Relaxed structures: FeAg2CuO4

In FeAg2CuO4, every Fe atom was replaced by Ru or Os. Each began in the structure of FeAg2CuO4, and the atoms and the lattice relaxed within its symmetry.

FeAg2CuO4 (P2/m), spin-polarized, relaxed in r2SCAN (VASP):
{"group": "P2/m", "cell": {"a": 5.389, "b": 2.877, "c": 6.431, "beta": 109.11}, "sites": [["Ag", "1a", 0, 0, 0], ["Ag", "1e", 0.5, 0.5, 0], ["Cu", "1f", 0, 0.5, 0.5], ["Fe", "1g", 0.5, 0, 0.5], ["O", "2m", 0.1291, 0, 0.3516], ["O", "2n", 0.4527, 0.5, 0.6721]]}

RuAg2CuO4 (P2/m), spin-polarized, unstable to distortion according to a learned potential, relaxed in PBEsol (VASP) (doubtful):
{"group": "P2/m", "cell": {"a": 5.435, "b": 2.893, "c": 6.594, "beta": 108.12}, "sites": [["Ag", "1a", 0, 0, 0], ["Ag", "1e", 0.5, 0.5, 0], ["Cu", "1f", 0, 0.5, 0.5], ["O", "2m", 0.1219, 0, 0.3523], ["O", "2n", 0.4412, 0.5, 0.6836], ["Ru", "1g", 0.5, 0, 0.5]]}

OsAg2CuO4 (P2/m), unstable to distortion according to a learned potential, relaxed in PBEsol (VASP):
{"group": "P2/m", "cell": {"a": 5.566, "b": 2.765, "c": 6.837, "beta": 108.36}, "sites": [["Ag", "1a", 0, 0, 0], ["Ag", "1e", 0.5, 0.5, 0], ["Cu", "1f", 0, 0.5, 0.5], ["O", "2m", 0.1337, 0, 0.3606], ["O", "2n", 0.44, 0.5, 0.6922], ["Os", "1g", 0.5, 0, 0.5]]}

RuAg2CuO4 (P2/m), held on the lattice of FeAg2CuO4, spin-polarized, relaxed in r2SCAN (VASP):
{"group": "P2/m", "cell": {"a": 5.388, "b": 2.877, "c": 6.429, "beta": 109.01}, "sites": [["Ag", "1a", 0, 0, 0], ["Ag", "1e", 0.5, 0.5, 0], ["Cu", "1f", 0, 0.5, 0.5], ["O", "2m", 0.1145, 0, 0.3451], ["O", "2n", 0.4294, 0.5, 0.6793], ["Ru", "1g", 0.5, 0, 0.5]]}

RuAg2CuO4 (P2/m), held on the lattice of FeAg2CuO4, spin-polarized, relaxed in PBEsol (VASP) (doubtful):
{"group": "P2/m", "cell": {"a": 5.317, "b": 2.841, "c": 6.374, "beta": 107.72}, "sites": [["Ag", "1a", 0, 0, 0], ["Ag", "1e", 0.5, 0.5, 0], ["Cu", "1f", 0, 0.5, 0.5], ["O", "2m", 0.1188, 0, 0.3424], ["O", "2n", 0.4153, 0.5, 0.6784], ["Ru", "1g", 0.5, 0, 0.5]]}
